Relaxed structures from a DFT study of CF3 adsorbed on TiN(111), with a full layer of NH in the places of the next N

They can include metastable forms and reference structures, such as a clean host or a free molecule. Learned potentials proposed many of the starting structures, and made any amorphous part.

A slab (CF3H12N48O12Ti48), relaxed in r2SCAN+rVV10 with the first 48 atoms held:
124
Lattice="10.3475 0 0 -5.1737 8.9612 0 0 0 27" pbc="T T F"
O 1.725 0 5
O 6.898 0 5
O -0.862 1.494 5
O 4.311 1.494 5
O 1.725 2.987 5
O 6.898 2.987 5
O -0.862 4.481 5
O 4.311 4.481 5
O -3.449 5.974 5
O 1.725 5.974 5
O -0.862 7.468 5
O 4.311 7.468 5
Ti 3.449 0 5.95
Ti 8.623 0 5.95
Ti 0.862 1.494 5.95
Ti 6.036 1.494 5.95
Ti -1.725 2.987 5.95
Ti 3.449 2.987 5.95
Ti 0.862 4.481 5.95
Ti 6.036 4.481 5.95
Ti -1.725 5.974 5.95
Ti 3.449 5.974 5.95
Ti -4.311 7.468 5.95
Ti 0.862 7.468 5.95
N 0 0 7.17
N 5.174 0 7.17
N 2.587 1.494 7.17
N 7.761 1.494 7.17
N 0 2.987 7.17
N 5.174 2.987 7.17
N -2.587 4.481 7.17
N 2.587 4.481 7.17
N 0 5.974 7.17
N 5.174 5.974 7.17
N -2.587 7.468 7.17
N 2.587 7.468 7.17
Ti 1.725 0 8.389
Ti 6.898 0 8.389
Ti -0.862 1.494 8.389
Ti 4.311 1.494 8.389
Ti 1.725 2.987 8.389
Ti 6.898 2.987 8.389
Ti -0.862 4.481 8.389
Ti 4.311 4.481 8.389
Ti -3.449 5.974 8.389
Ti 1.725 5.974 8.389
Ti -0.862 7.468 8.389
Ti 4.311 7.468 8.389
N 8.622 0.007 9.613
N 0.859 1.492 9.612
N 6.036 1.494 9.61
N -1.727 2.991 9.611
N 3.446 2.981 9.609
N 0.864 4.478 9.611
N 6.035 4.484 9.613
N -1.719 5.976 9.614
N 3.45 5.973 9.612
N -4.312 7.47 9.615
N 0.867 7.468 9.612
N -1.721 8.959 9.612
Ti 5.181 -0.001 10.833
Ti 2.576 1.481 10.841
Ti 7.755 1.506 10.847
Ti -0.003 2.982 10.833
Ti 5.164 2.992 10.834
Ti -2.587 4.493 10.838
Ti 2.596 4.471 10.838
Ti 0.016 5.973 10.839
Ti 5.175 5.984 10.844
Ti -2.588 7.465 10.845
Ti 2.604 7.476 10.844
Ti 5.168 8.96 10.843
N 4.311 1.492 12.049
N 1.723 0.007 12.054
N -0.861 1.49 12.058
N 1.721 2.984 12.052
N 6.891 2.991 12.051
N -0.864 4.481 12.051
N 4.31 4.479 12.051
N 1.735 5.971 12.052
N 6.89 5.981 12.064
N -0.862 7.466 12.052
N 4.32 7.469 12.07
N 1.728 8.959 12.057
Ti 6.038 4.425 13.232
Ti 3.398 5.953 13.233
Ti 3.457 0.005 13.28
Ti 0.87 1.516 13.28
Ti 6.044 1.486 13.295
Ti -1.722 2.99 13.275
Ti 3.449 2.982 13.29
Ti 0.852 4.477 13.29
Ti -1.734 5.982 13.296
Ti -4.286 7.51 13.257
Ti 0.862 7.471 13.286
Ti 3.438 8.959 13.283
N 2.591 1.497 14.348
N 7.755 1.495 14.35
N -0.006 3.001 14.347
N 2.593 7.447 14.348
N -2.576 7.47 14.348
N 5.173 2.982 14.354
N 2.586 4.479 14.353
N 7.739 4.485 14.358
N -0.004 5.973 14.354
N 0.003 8.956 14.359
N -0.002 0.017 14.496
N 5.232 6.026 14.534
H 5.958 5.655 15.148
H 4.534 6.364 15.195
H 2.557 1.444 15.36
H 7.814 1.488 15.362
H -0.021 2.934 15.358
H 5.173 2.976 15.369
H -2.527 4.376 15.365
H 2.569 4.471 15.367
H -0.009 5.967 15.369
H -2.615 7.53 15.36
H 2.541 7.484 15.361
H -0.023 8.952 15.373
C -0.002 0.034 15.842
F -0.573 1.146 16.434
F -3.934 8.931 16.445
F 4.484 7.953 16.462

A slab (CF3H12N48O12Ti48), relaxed in r2SCAN+rVV10 with the first 48 atoms held:
124
Lattice="10.3475 0 0 -5.1737 8.9612 0 0 0 27" pbc="T T F"
O 1.725 0 5
O 6.898 0 5
O -0.862 1.494 5
O 4.311 1.494 5
O 1.725 2.987 5
O 6.898 2.987 5
O -0.862 4.481 5
O 4.311 4.481 5
O -3.449 5.974 5
O 1.725 5.974 5
O -0.862 7.468 5
O 4.311 7.468 5
Ti 3.449 0 5.95
Ti 8.623 0 5.95
Ti 0.862 1.494 5.95
Ti 6.036 1.494 5.95
Ti -1.725 2.987 5.95
Ti 3.449 2.987 5.95
Ti 0.862 4.481 5.95
Ti 6.036 4.481 5.95
Ti -1.725 5.974 5.95
Ti 3.449 5.974 5.95
Ti -4.311 7.468 5.95
Ti 0.862 7.468 5.95
N 0 0 7.17
N 5.174 0 7.17
N 2.587 1.494 7.17
N 7.761 1.494 7.17
N 0 2.987 7.17
N 5.174 2.987 7.17
N -2.587 4.481 7.17
N 2.587 4.481 7.17
N 0 5.974 7.17
N 5.174 5.974 7.17
N -2.587 7.468 7.17
N 2.587 7.468 7.17
Ti 1.725 0 8.389
Ti 6.898 0 8.389
Ti -0.862 1.494 8.389
Ti 4.311 1.494 8.389
Ti 1.725 2.987 8.389
Ti 6.898 2.987 8.389
Ti -0.862 4.481 8.389
Ti 4.311 4.481 8.389
Ti -3.449 5.974 8.389
Ti 1.725 5.974 8.389
Ti -0.862 7.468 8.389
Ti 4.311 7.468 8.389
N 3.442 0.001 9.61
N 8.623 0.001 9.612
N 0.863 1.494 9.611
N 6.034 1.494 9.609
N -1.72 2.982 9.609
N 3.449 2.99 9.609
N 0.865 4.482 9.609
N 6.037 4.481 9.61
N -1.724 5.973 9.61
N 3.453 5.981 9.611
N -4.311 7.468 9.613
N 0.861 7.469 9.609
Ti 0.001 0.003 10.833
Ti 5.16 0.002 10.819
Ti 2.591 1.504 10.831
Ti 7.754 1.495 10.828
Ti 0.006 2.995 10.832
Ti 5.174 2.989 10.837
Ti -2.579 4.469 10.818
Ti 2.595 4.495 10.821
Ti 0.001 5.977 10.839
Ti 5.182 5.972 10.834
Ti -2.584 7.461 10.831
Ti 2.58 7.473 10.832
N 1.726 0 12.048
N 6.912 0.001 12.046
N -0.863 1.496 12.048
N 4.314 1.492 12.048
N 6.901 2.993 12.046
N -0.866 4.483 12.048
N 4.309 4.481 12.049
N -3.454 5.986 12.049
N 1.726 5.973 12.049
N -0.859 7.472 12.048
N 4.312 7.466 12.049
N 1.718 2.976 12.05
Ti 3.461 0.004 13.275
Ti 6.038 1.497 13.271
Ti -1.726 2.997 13.274
Ti 3.453 2.992 13.28
Ti 0.866 4.484 13.279
Ti 6.038 4.485 13.281
Ti -1.723 5.977 13.28
Ti 3.447 5.975 13.279
Ti 0.866 7.471 13.28
Ti 8.672 0.008 13.354
Ti 0.844 1.461 13.358
Ti -4.333 7.519 13.365
N 0.002 0.002 14.289
N 5.177 0.002 14.349
N 5.176 2.988 14.347
N 2.588 4.481 14.35
N 0.002 5.974 14.347
N 2.598 1.499 14.354
N 7.753 1.5 14.354
N 0.001 2.998 14.354
N -2.586 4.48 14.352
N 5.173 5.965 14.354
N -2.575 7.465 14.354
N 2.58 7.465 14.354
H 2.608 1.477 15.369
H 7.689 1.54 15.366
H -0.048 3.02 15.367
H 5.175 2.974 15.362
H 2.576 4.469 15.364
H 7.757 4.47 15.366
H -0.003 5.968 15.362
H 5.152 5.958 15.369
H -2.571 7.476 15.369
H 2.577 7.468 15.369
H 0.02 8.958 15.364
H 9.944 0.424 16.225
C 9.537 0.646 17.22
F 8.351 0.028 17.402
F -1.026 1.972 17.374
F 0.009 0.252 18.205

A slab (H12N48O12Ti48), relaxed in r2SCAN+rVV10 with the first 48 atoms held:
120
Lattice="10.3475 0 0 -5.1737 8.9612 0 0 0 27" pbc="T T F"
O 1.725 0 5
O 6.898 0 5
O -0.862 1.494 5
O 4.311 1.494 5
O 1.725 2.987 5
O 6.898 2.987 5
O -0.862 4.481 5
O 4.311 4.481 5
O -3.449 5.974 5
O 1.725 5.974 5
O -0.862 7.468 5
O 4.311 7.468 5
Ti 3.449 0 5.95
Ti 8.623 0 5.95
Ti 0.862 1.494 5.95
Ti 6.036 1.494 5.95
Ti -1.725 2.987 5.95
Ti 3.449 2.987 5.95
Ti 0.862 4.481 5.95
Ti 6.036 4.481 5.95
Ti -1.725 5.974 5.95
Ti 3.449 5.974 5.95
Ti -4.311 7.468 5.95
Ti 0.862 7.468 5.95
N 0 0 7.17
N 5.174 0 7.17
N 2.587 1.494 7.17
N 7.761 1.494 7.17
N 0 2.987 7.17
N 5.174 2.987 7.17
N -2.587 4.481 7.17
N 2.587 4.481 7.17
N 0 5.974 7.17
N 5.174 5.974 7.17
N -2.587 7.468 7.17
N 2.587 7.468 7.17
Ti 1.725 0 8.389
Ti 6.898 0 8.389
Ti -0.862 1.494 8.389
Ti 4.311 1.494 8.389
Ti 1.725 2.987 8.389
Ti 6.898 2.987 8.389
Ti -0.862 4.481 8.389
Ti 4.311 4.481 8.389
Ti -3.449 5.974 8.389
Ti 1.725 5.974 8.389
Ti -0.862 7.468 8.389
Ti 4.311 7.468 8.389
N 3.442 0 9.61
N 8.618 0.007 9.613
N 0.861 1.493 9.612
N 6.033 1.496 9.611
N -1.72 2.983 9.612
N 3.446 2.984 9.612
N 0.867 4.48 9.611
N 6.036 4.481 9.611
N -1.717 5.972 9.606
N 3.452 5.981 9.613
N -4.312 7.467 9.613
N 0.862 7.47 9.61
Ti 5.155 0.004 10.814
Ti 10.336 -0.001 10.833
Ti 2.583 1.489 10.846
Ti 7.745 1.506 10.84
Ti 0.009 2.994 10.83
Ti 5.168 2.993 10.847
Ti -2.579 4.482 10.827
Ti 2.6 4.491 10.83
Ti 0.011 5.975 10.844
Ti 5.176 5.967 10.831
Ti -2.579 7.451 10.829
Ti 2.583 7.476 10.841
N 6.911 0.004 12.048
N -0.864 4.48 12.05
N -3.454 5.985 12.05
N 1.72 5.971 12.046
N -0.858 7.474 12.047
N -0.86 1.491 12.053
N 4.318 1.495 12.054
N 1.718 2.971 12.057
N 6.9 2.999 12.05
N 4.312 4.487 12.06
N 4.308 7.461 12.054
N -3.45 8.957 12.051
Ti 6.083 4.457 13.225
Ti 3.477 0.007 13.281
Ti 6.043 1.497 13.276
Ti -1.719 2.994 13.278
Ti 3.457 2.995 13.289
Ti 0.862 4.479 13.279
Ti -1.714 5.978 13.282
Ti 3.4 5.971 13.251
Ti 0.868 7.476 13.272
Ti -4.271 7.551 13.268
Ti 0.844 1.455 13.372
Ti 3.523 8.959 13.376
N 0.004 5.976 14.349
N 5.187 8.933 14.289
N 5.182 0.007 14.359
N 2.604 1.499 14.36
N 7.756 1.5 14.355
N 0 2.993 14.363
N 5.182 3.014 14.358
N -2.583 4.484 14.352
N 2.577 4.478 14.353
N -2.572 7.464 14.35
N 2.571 7.466 14.356
N 5.073 5.976 14.567
H 5.096 5.189 15.211
H 5.11 6.801 15.17
H 2.593 1.463 15.374
H 7.777 1.493 15.37
H 5.216 2.89 15.365
H -0.027 2.983 15.377
H 2.564 4.485 15.368
H 7.75 4.479 15.367
H -0.002 5.975 15.364
H 2.573 7.426 15.369
H -2.601 7.482 15.364
H 0.024 8.938 15.373

A slab (CF3H12N48O12Ti48), relaxed in rev-vdW-DF2 with the first 48 atoms held:
124
Lattice="10.362 0 0 -5.181 8.9737 0 0 0 27.0378" pbc="T T F"
O 1.727 0 5.007
O 6.908 0 5.007
O -0.863 1.496 5.007
O 4.317 1.496 5.007
O 1.727 2.991 5.007
O 6.908 2.991 5.007
O -0.863 4.487 5.007
O 4.317 4.487 5.007
O -3.454 5.982 5.007
O 1.727 5.982 5.007
O -0.863 7.479 5.007
O 4.317 7.479 5.007
Ti 3.454 0 5.958
Ti 8.635 0 5.958
Ti 0.863 1.496 5.958
Ti 6.045 1.496 5.958
Ti -1.727 2.991 5.958
Ti 3.454 2.991 5.958
Ti 0.863 4.487 5.958
Ti 6.045 4.487 5.958
Ti -1.727 5.982 5.958
Ti 3.454 5.982 5.958
Ti -4.317 7.479 5.958
Ti 0.863 7.479 5.958
N 0 0 7.18
N 5.181 0 7.18
N 2.591 1.496 7.18
N 7.772 1.496 7.18
N 0 2.991 7.18
N 5.181 2.991 7.18
N -2.591 4.487 7.18
N 2.591 4.487 7.18
N 0 5.982 7.18
N 5.181 5.982 7.18
N -2.591 7.479 7.18
N 2.591 7.479 7.18
Ti 1.727 0 8.401
Ti 6.908 0 8.401
Ti -0.863 1.496 8.401
Ti 4.317 1.496 8.401
Ti 1.727 2.991 8.401
Ti 6.908 2.991 8.401
Ti -0.863 4.487 8.401
Ti 4.317 4.487 8.401
Ti -3.454 5.982 8.401
Ti 1.727 5.982 8.401
Ti -0.863 7.479 8.401
Ti 4.317 7.479 8.401
N 8.634 0.006 9.627
N 0.86 1.494 9.625
N 6.044 1.496 9.623
N -1.73 2.996 9.624
N 3.451 2.985 9.622
N 0.865 4.485 9.624
N 6.043 4.49 9.626
N -1.721 5.985 9.627
N 3.454 5.981 9.626
N -4.319 7.48 9.628
N 0.868 7.479 9.626
N -1.723 8.971 9.625
Ti 5.188 0 10.848
Ti -0.003 2.988 10.849
Ti 5.172 2.996 10.848
Ti 10.356 0 10.861
Ti 2.581 1.484 10.856
Ti 7.766 1.508 10.861
Ti -2.591 4.5 10.854
Ti 2.599 4.477 10.853
Ti 0.016 5.982 10.854
Ti 5.181 5.992 10.861
Ti -2.591 7.477 10.861
Ti 2.607 7.486 10.859
N 1.725 0.007 12.07
N 4.317 1.494 12.064
N 9.5 1.492 12.074
N 1.723 2.988 12.068
N 6.9 2.995 12.065
N -0.866 4.489 12.066
N 4.316 4.485 12.068
N 1.739 5.98 12.068
N 6.899 5.989 12.08
N -0.864 7.477 12.067
N 4.325 7.479 12.086
N 1.731 8.972 12.072
Ti 3.46 0.004 13.292
Ti 0.872 1.519 13.296
Ti 6.051 1.487 13.308
Ti -1.724 2.992 13.286
Ti 3.453 2.987 13.302
Ti 6.047 4.43 13.252
Ti 0.851 4.483 13.304
Ti -1.738 5.989 13.31
Ti 3.401 5.963 13.252
Ti -4.292 7.52 13.274
Ti 0.859 7.481 13.299
Ti 3.441 8.971 13.298
N 2.595 1.501 14.374
N 7.765 1.496 14.374
N -0.006 3.006 14.372
N 5.18 2.986 14.38
N 2.589 4.487 14.379
N 7.75 4.489 14.384
N -0.006 5.981 14.38
N -2.581 7.481 14.373
N 2.594 7.457 14.373
N 0.002 8.969 14.384
N -0.002 0.018 14.527
N 5.245 6.034 14.558
H 5.988 5.671 15.172
H 4.538 6.361 15.23
H 2.563 1.448 15.395
H 7.825 1.492 15.396
H -0.026 2.937 15.392
H 5.179 2.981 15.404
H -2.525 4.376 15.4
H 2.567 4.477 15.403
H -0.01 5.978 15.404
H -2.617 7.546 15.393
H 2.539 7.499 15.394
H -0.022 8.967 15.408
C -0.004 0.034 15.875
F -0.583 1.154 16.479
F 4.484 7.952 16.505
F -3.931 8.944 16.49

A slab (CF3H12N48O12Ti48), relaxed in vdW-DF2 with the first 48 atoms held:
124
Lattice="10.6041 0 0 -5.3021 9.1834 0 0 0 27.6696" pbc="T T F"
O 1.768 0 5.124
O 7.069 0 5.124
O -0.883 1.531 5.124
O 4.418 1.531 5.124
O 1.768 3.061 5.124
O 7.069 3.061 5.124
O -0.883 4.592 5.124
O 4.418 4.592 5.124
O -3.535 6.122 5.124
O 1.768 6.122 5.124
O -0.883 7.653 5.124
O 4.418 7.653 5.124
Ti 3.534 0 6.098
Ti 8.837 0 6.098
Ti 0.883 1.531 6.098
Ti 6.186 1.531 6.098
Ti -1.768 3.061 6.098
Ti 3.534 3.061 6.098
Ti 0.883 4.592 6.098
Ti 6.186 4.592 6.098
Ti -1.768 6.122 6.098
Ti 3.534 6.122 6.098
Ti -4.418 7.653 6.098
Ti 0.883 7.653 6.098
N 0 0 7.348
N 5.302 0 7.348
N 2.651 1.531 7.348
N 7.953 1.531 7.348
N 0 3.061 7.348
N 5.302 3.061 7.348
N -2.651 4.592 7.348
N 2.651 4.592 7.348
N 0 6.122 7.348
N 5.302 6.122 7.348
N -2.651 7.653 7.348
N 2.651 7.653 7.348
Ti 1.768 0 8.597
Ti 7.069 0 8.597
Ti -0.883 1.531 8.597
Ti 4.418 1.531 8.597
Ti 1.768 3.061 8.597
Ti 7.069 3.061 8.597
Ti -0.883 4.592 8.597
Ti 4.418 4.592 8.597
Ti -3.535 6.122 8.597
Ti 1.768 6.122 8.597
Ti -0.883 7.653 8.597
Ti 4.418 7.653 8.597
N 8.836 0.008 9.846
N 0.881 1.528 9.848
N 6.185 1.532 9.848
N -1.768 3.067 9.847
N 3.531 3.053 9.848
N 0.885 4.59 9.848
N 3.535 6.12 9.849
N 0.888 7.655 9.847
N -1.764 9.181 9.849
N 6.185 4.594 9.852
N -1.76 6.124 9.851
N -4.419 7.654 9.851
Ti 2.635 1.513 11.115
Ti 7.951 1.545 11.111
Ti 0 3.055 11.099
Ti 5.293 3.067 11.109
Ti -2.647 4.603 11.11
Ti 2.663 4.577 11.103
Ti 0.023 6.126 11.11
Ti 5.305 6.13 11.11
Ti -2.652 7.647 11.108
Ti 2.671 7.67 11.104
Ti 0.006 9.182 11.1
Ti 5.293 9.178 11.105
N 7.07 -0.001 12.349
N 4.414 1.53 12.344
N 7.07 3.058 12.343
N -0.881 4.593 12.344
N 1.78 6.127 12.344
N -0.887 7.653 12.348
N -0.878 1.525 12.35
N 1.766 3.059 12.35
N 4.424 4.598 12.357
N 7.058 6.128 12.36
N 4.423 7.659 12.36
N -3.549 9.178 12.352
Ti 3.456 6.137 13.533
Ti 3.543 0.007 13.604
Ti 8.816 0.005 13.605
Ti 6.194 1.528 13.62
Ti 0.892 1.56 13.611
Ti -1.764 3.069 13.606
Ti 3.533 3.064 13.632
Ti 6.204 4.54 13.592
Ti 0.868 4.584 13.618
Ti -1.777 6.138 13.628
Ti -4.406 7.705 13.562
Ti 0.877 7.665 13.634
N 2.657 1.537 14.685
N 7.945 1.536 14.682
N 5.301 3.044 14.693
N 0.001 3.076 14.688
N -2.64 4.584 14.688
N 2.663 4.606 14.692
N -0.004 6.124 14.693
N -2.657 7.647 14.687
N 2.64 7.646 14.679
N -0.006 9.182 14.699
N -0.005 0.011 14.85
N 5.401 6.03 14.919
H 4.619 5.811 15.54
H 6.101 6.367 15.579
H 5.288 0.011 15.718
H 2.618 1.477 15.701
H 8.01 1.526 15.698
H -0.032 3.009 15.704
H 5.309 3.057 15.712
H 2.576 4.596 15.709
H 7.958 4.559 15.707
H -0.006 6.113 15.712
H 2.703 7.652 15.696
H -2.648 7.762 15.7
C 10.594 0.013 16.194
F -0.632 1.132 16.824
F 4.634 8.096 16.829
F -4.029 9.174 16.831

A slab (H12N48O12Ti48), relaxed in vdW-DF2 with the first 48 atoms held:
120
Lattice="10.6041 0 0 -5.3021 9.1834 0 0 0 27.6696" pbc="T T F"
O 1.768 0 5.124
O 7.069 0 5.124
O -0.883 1.531 5.124
O 4.418 1.531 5.124
O 1.768 3.061 5.124
O 7.069 3.061 5.124
O -0.883 4.592 5.124
O 4.418 4.592 5.124
O -3.535 6.122 5.124
O 1.768 6.122 5.124
O -0.883 7.653 5.124
O 4.418 7.653 5.124
Ti 3.534 0 6.098
Ti 8.837 0 6.098
Ti 0.883 1.531 6.098
Ti 6.186 1.531 6.098
Ti -1.768 3.061 6.098
Ti 3.534 3.061 6.098
Ti 0.883 4.592 6.098
Ti 6.186 4.592 6.098
Ti -1.768 6.122 6.098
Ti 3.534 6.122 6.098
Ti -4.418 7.653 6.098
Ti 0.883 7.653 6.098
N 0 0 7.348
N 5.302 0 7.348
N 2.651 1.531 7.348
N 7.953 1.531 7.348
N 0 3.061 7.348
N 5.302 3.061 7.348
N -2.651 4.592 7.348
N 2.651 4.592 7.348
N 0 6.122 7.348
N 5.302 6.122 7.348
N -2.651 7.653 7.348
N 2.651 7.653 7.348
Ti 1.768 0 8.597
Ti 7.069 0 8.597
Ti -0.883 1.531 8.597
Ti 4.418 1.531 8.597
Ti 1.768 3.061 8.597
Ti 7.069 3.061 8.597
Ti -0.883 4.592 8.597
Ti 4.418 4.592 8.597
Ti -3.535 6.122 8.597
Ti 1.768 6.122 8.597
Ti -0.883 7.653 8.597
Ti 4.418 7.653 8.597
N 3.526 0 9.846
N 0.882 1.53 9.849
N 6.182 1.532 9.847
N 0.889 4.591 9.848
N 6.186 4.592 9.848
N -1.759 6.12 9.842
N 3.538 6.13 9.85
N 0.884 7.656 9.847
N 8.831 0.007 9.85
N -1.762 3.057 9.85
N 3.53 3.057 9.85
N 6.185 7.653 9.85
Ti 5.277 0.006 11.077
Ti 10.584 0.004 11.102
Ti 2.641 1.523 11.12
Ti 7.932 1.542 11.111
Ti 0.014 3.069 11.097
Ti 5.294 3.066 11.113
Ti -2.642 4.598 11.093
Ti 2.667 4.607 11.094
Ti 0.013 6.123 11.114
Ti 5.302 6.114 11.098
Ti -2.641 7.63 11.094
Ti 2.648 7.666 11.114
N 7.078 0.003 12.339
N -0.882 1.528 12.349
N 4.426 1.53 12.348
N 1.761 3.046 12.35
N 7.071 3.075 12.345
N -0.885 4.591 12.344
N -3.541 6.133 12.347
N 1.766 6.119 12.342
N -0.878 7.659 12.341
N -3.535 9.178 12.345
N 4.419 4.601 12.356
N 4.414 7.645 12.352
Ti 6.241 4.559 13.548
Ti 3.571 0.006 13.61
Ti 6.193 1.529 13.606
Ti -1.759 3.064 13.602
Ti 3.545 3.068 13.615
Ti 0.885 4.587 13.607
Ti -1.753 6.123 13.617
Ti 3.483 6.118 13.586
Ti -4.36 7.747 13.576
Ti 0.891 7.661 13.598
Ti 0.866 1.489 13.724
Ti 3.625 9.178 13.729
N -5.284 9.158 14.624
N 5.311 0.006 14.699
N 2.67 1.535 14.7
N 7.951 1.534 14.694
N 0.003 3.065 14.705
N 5.311 3.081 14.691
N -2.643 4.592 14.69
N 2.639 4.585 14.691
N 0.005 6.122 14.687
N -2.634 7.648 14.687
N 2.633 7.654 14.695
N 5.181 6.108 14.943
H 5.257 6.931 15.548
H 5.177 5.328 15.601
H 2.678 1.508 15.72
H 7.956 1.549 15.713
H 5.34 2.995 15.708
H -0.032 3.077 15.724
H 2.634 4.593 15.71
H 7.943 4.591 15.71
H 0.006 6.128 15.707
H 2.634 7.613 15.714
H -2.664 7.669 15.706
H 0.026 9.166 15.718
